Relaxed surfaces of BaPb2As2 (R-3m)

Miller indices refer to the conventional cell with roughly a = 4.4 Å, c = 28.2 Å. A slab's termination, or an adsorbate's site, needn't be the most stable one. Unless it was free, the lattice is the bulk crystal's, which may come from another functional.

A (0001) slab (4 As, 2 Ba and 4 Pb atoms), relaxed in r2SCAN+rVV10:
10
Lattice="4.3737 0 0 -2.1868 3.7877 0 0 0 32.2776" pbc="T T F"
Pb 0 0 7.876
As 2.187 1.263 9.285
Ba 0 2.525 11.356
As 0 0 13.434
Pb 2.187 1.263 14.825
Pb 0 2.525 17.453
As 0 0 18.843
Ba 2.187 1.263 20.921
As 0 2.525 22.992
Pb 0 0 24.401
